Relaxed point defects in LiZnTe2Cu (Cm)

Each is one defect in a periodic cell, named by the atoms that it adds and removes. Nearby atoms may have rearranged, and its site needn't be the most stable one. Unless it was free, the lattice is the bulk crystal's, which may come from another functional.

One interstitial H atom (Cu10HLi10Te20Zn10, charge +1), loosely relaxed in r2SCAN:
51
Lattice="7.7776 0 -7.247 7.1005 4.2656 7.2283 -0.3385 -8.5313 7.2376" pbc="T T T"
Zn 6.58 -2.097 -4.071
Cu 8.659 -2.178 -2.414
Cu 4.927 -0.062 -2.405
Te 6.216 -2.202 -1.451
Te 2.487 -0.067 -1.428
Te 9.93 -0.03 -1.412
Li 7.42 -4.346 -0.067
Li 3.739 -2.212 -0.032
Li 7.418 -0.118 0.013
Li 11.139 2.186 0.106
Li 7.677 -8.2 0.248
Te 8.702 -6.281 2.142
Te 4.981 -4.209 2.121
Te 1.269 -2.079 2.108
Te 8.716 -2.055 2.07
Te 12.455 0.051 2.087
Te 8.768 2.19 2.066
Te 4.986 0.068 2.175
Zn 6.28 2.21 3.088
Zn 6.204 -6.328 3.199
Zn 2.511 -4.208 3.197
Zn 9.968 -4.137 3.153
Zn 6.245 -2.108 3.163
Zn 9.981 0.029 3.156
Zn 2.417 0.084 3.173
Cu 4.4 -0.568 4.709
Cu 8.383 2.08 4.75
Cu 8.299 -6.452 4.825
Cu 0.889 -6.45 4.839
Cu 4.591 -4.362 4.848
Cu 11.986 -4.336 4.764
Cu 8.329 -2.174 4.76
Cu 12.043 -0.073 4.852
H 5.192 0.669 5.608
Te 5.879 -6.473 5.824
Te 2.148 -4.315 5.814
Te 9.586 -4.307 5.774
Te 5.944 -2.254 5.831
Te 13.306 -2.252 5.753
Te 9.592 -0.053 5.777
Te 6.016 2.263 5.814
Li 3.412 -6.415 7.225
Li 3.412 -2.185 7.222
Li 10.829 -2.18 7.217
Li 7.154 -4.412 7.3
Li 7.2 -0.12 7.359
Te 4.668 -4.183 9.318
Te 12.115 -4.204 9.355
Te 8.415 -2.083 9.35
Zn 9.632 -4.222 10.416
Zn 5.934 -2.08 10.378

One interstitial H atom (Cu10HLi10Te20Zn10, charge -1), loosely relaxed in r2SCAN:
51
Lattice="7.7776 0 -7.247 7.1005 4.2656 7.2283 -0.3385 -8.5313 7.2376" pbc="T T T"
Zn 6.529 -2.099 -4.266
H 7.726 -4.085 -3.28
Cu 8.432 -2.714 -2.636
Cu 4.867 0.193 -2.515
Te 6.063 -2.044 -1.599
Te 9.835 -0.203 -1.558
Te 2.504 -0.037 -1.359
Li 7.348 -4.095 -0.289
Li 11.033 1.942 -0.171
Li 3.668 -2.197 0.005
Li 7.404 -0.112 0.002
Li 14.783 4.094 0.015
Te 1.318 -2.117 2.028
Te 12.278 0.065 2.001
Te 8.68 -6.387 2.062
Te 4.994 -4.255 2.096
Te 8.699 -2.117 2.062
Te 5.022 0.001 2.121
Te 8.667 2.17 2.113
Zn 10.012 -4.282 3.043
Zn 6.241 -2.156 3.145
Zn 2.512 0.015 3.107
Zn 6.218 -6.408 3.181
Zn 9.896 0.016 3.162
Zn 6.181 2.198 3.158
Zn 2.509 -4.296 3.262
Cu 12.083 -4.381 4.677
Cu 4.656 -4.342 4.774
Cu 8.294 -2.202 4.777
Cu 8.264 2.173 4.833
Cu 4.531 -0.086 4.867
Cu 8.361 -6.475 4.971
Cu 11.948 -0.034 5.023
Te 9.633 -4.308 5.706
Te 13.301 -2.212 5.735
Te 5.924 -6.406 5.839
Te 5.878 -2.198 5.777
Te 9.493 -0.045 5.769
Te 5.83 2.03 5.803
Te 2.299 -4.268 5.965
Cu 0.921 -6.403 6.537
Li 10.827 -2.126 7.249
Li 7.191 -4.187 7.307
Li 7.08 -0.118 7.29
Li 3.485 -2.089 7.354
Li 3.622 -6.338 7.496
Te 4.679 -4.238 9.295
Te 12.01 -4.175 9.283
Te 8.426 -2.114 9.309
Zn 9.51 -4.22 10.457
Zn 6.384 -1.193 10.76

One interstitial H atom (Cu10HLi10Te20Zn10, atomic moments summing to 0.7 μB), relaxed in r2SCAN:
51
Lattice="7.7776 0 -7.247 7.1005 4.2656 7.2283 -0.3385 -8.5313 7.2376" pbc="T T T"
Zn 6.542 -2.18 -4.029
Cu 8.651 -2.04 -2.408
Cu 4.888 -0.036 -2.369
Te 6.208 -2.115 -1.377
Te 2.491 0.076 -1.299
Te 9.703 0.161 -1.326
Li 7.461 -4.243 -0.007
Li 3.71 -2.138 -0.036
Li 7.487 -8.246 0.13
Li 11.172 2.123 0.18
Li 7.227 0.021 0.255
Te 8.688 -6.415 2.143
Te 4.937 -4.286 2.111
Te 8.673 -2.164 2.087
Te 12.399 -0.025 2.132
Te 1.236 -2.16 2.164
Te 8.685 2.084 2.298
Te 4.971 -0.085 2.474
Zn 9.98 -4.258 3.113
Zn 6.17 -6.409 3.168
Zn 2.435 -4.311 3.223
Zn 9.968 -0.113 3.21
Zn 6.25 -2.277 3.344
Zn 2.387 -0.051 3.301
Zn 6.173 2.164 3.356
Cu 12.09 -4.173 4.674
Cu 8.426 -2.123 4.743
Cu 8.207 -6.241 4.81
Cu 4.544 -4.27 4.775
Cu 0.887 -6.299 4.857
Cu 11.979 0.101 4.906
Cu 8.262 2.214 5.031
Cu 4.343 0.494 5.054
Te 5.789 -6.441 5.812
Te 9.708 -4.253 5.769
Te 13.284 -2.051 5.769
Te 9.525 0.025 5.838
Te 2.17 -4.142 5.868
H 5.028 -0.666 5.876
Te 6.248 -2.729 6.008
Te 5.867 2.404 5.997
Li 6.752 -0.113 6.565
Li 3.7 -1.818 6.663
Li 3.357 -6.257 7.335
Li 10.792 -2.077 7.269
Li 7.459 -4.841 7.401
Te 4.675 -4.317 9.296
Te 12.04 -4.304 9.401
Te 8.358 -2.17 9.385
Zn 5.88 -2.171 10.38
Zn 9.569 -4.245 10.526
